Relaxed surfaces of SbTe2Se6 (C2/m)

Miller indices refer to the conventional cell with roughly a = 17.5 Å, b = 3.9 Å, c = 8.0 Å, beta = 104.7°. A slab's termination, or an adsorbate's site, needn't be the most stable one. Unless it was free, the lattice is the bulk crystal's, which may come from another functional.

A (20-1) slab (2 Sb, 12 Se and 4 Te atoms), relaxed in r2SCAN+D4:
18
Lattice="3.8818 0 0 1.9409 10.1821 0 0 0 23.9118" pbc="T T F"
Se 3.882 4.551 7.134
Se 1.941 7.938 7.147
Se 1.941 1.104 7.156
Sb 0 0 8.821
Te 1.941 3.389 8.814
Te 3.882 6.796 8.801
Se 3.882 2.263 10.482
Se 1.941 5.636 10.482
Se 3.882 9.062 10.487
Se 3.882 0.077 13.43
Se 1.941 3.451 13.429
Se 3.882 6.834 13.425
Te 3.882 2.325 15.097
Sb 1.941 5.714 15.091
Te 3.882 9.1 15.111
Se 1.941 1.162 16.778
Se 3.882 4.61 16.756
Se 1.941 7.958 16.764
